Relaxed structures: Pm-3m FeNi3(111) on R-3m GeSb2Te4(0001)

3 cells of FeNi3(111) on 4 of GeSb2Te4(0001), with [11-2] along [1-210]; the film is strained by −0.8% and −0.8% in the plane and +0.8% along its normal. The learned potential PET-MAD placed the film on the substrate, for up to three pairs of terminations. DFT then relaxed up to 6 Å on each side of the interface, with the rest of the substrate held and the rest of the film rigid, and the same atoms of each slab alone.

The strained slab of Pm-3m FeNi3(111) alone (18 Fe and 54 Ni atoms), relaxed in r2SCAN+rVV10:
72
Lattice="8.5197 0 0 -4.2598 7.3783 0 0 0 24" pbc="T T F"
Fe -0.704 1.231 6.933
Fe 3.556 3.69 6.933
Fe -0.704 6.15 6.933
Ni 1.431 0.01 6.958
Ni 3.548 1.232 6.956
Ni 1.43 2.454 6.956
Ni 5.691 2.47 6.958
Ni -0.712 3.691 6.956
Ni -2.83 4.914 6.956
Ni 1.431 4.929 6.958
Ni 3.548 6.15 6.956
Ni 1.43 7.373 6.956
Fe 2.139 1.237 8.917
Fe -2.121 3.696 8.917
Fe 2.139 6.156 8.917
Ni 0.008 0.007 8.959
Ni 4.267 0.004 8.959
Ni 6.399 1.235 8.959
Ni 0.008 2.463 8.959
Ni 4.268 2.466 8.959
Ni 2.139 3.695 8.959
Ni 0.008 4.925 8.959
Ni 4.267 4.923 8.959
Ni -2.12 6.154 8.959
Ni 0.715 1.227 10.989
Fe 4.973 1.226 10.99
Ni -1.417 2.458 10.989
Ni 2.843 2.455 10.987
Fe 0.713 3.686 10.99
Ni 4.975 3.686 10.989
Ni -1.417 4.914 10.987
Ni 2.843 4.917 10.989
Fe -3.547 6.145 10.99
Ni 0.715 6.146 10.989
Ni -1.417 7.377 10.989
Ni 2.843 7.374 10.987
Ni 3.552 1.224 13.02
Fe 7.812 1.224 13.02
Ni 1.422 2.454 13.02
Ni 5.682 2.454 13.02
Ni -0.708 3.684 13.02
Fe 3.552 3.684 13.02
Ni 1.422 4.913 13.02
Ni 5.682 4.913 13.02
Fe -0.708 6.143 13.02
Ni 3.552 6.143 13.02
Ni -2.838 7.373 13.02
Ni 1.422 7.373 13.02
Fe 2.132 1.224 15.06
Ni 6.392 1.224 15.06
Ni 0.002 2.454 15.06
Ni 4.262 2.454 15.06
Ni 2.132 3.684 15.06
Fe 6.392 3.684 15.06
Ni 0.002 4.913 15.06
Ni 4.262 4.913 15.06
Ni -2.128 6.143 15.06
Fe 2.132 6.143 15.06
Ni 0.002 7.373 15.06
Ni 4.262 7.373 15.06
Ni 0.712 1.224 17.1
Fe 4.972 1.224 17.1
Ni 2.842 2.454 17.1
Ni 7.102 2.454 17.1
Fe 0.712 3.684 17.1
Ni 4.972 3.684 17.1
Ni -1.418 4.913 17.1
Ni 2.842 4.913 17.1
Ni 0.712 6.143 17.1
Fe 4.972 6.143 17.1
Ni -1.418 7.373 17.1
Ni 2.842 7.373 17.1
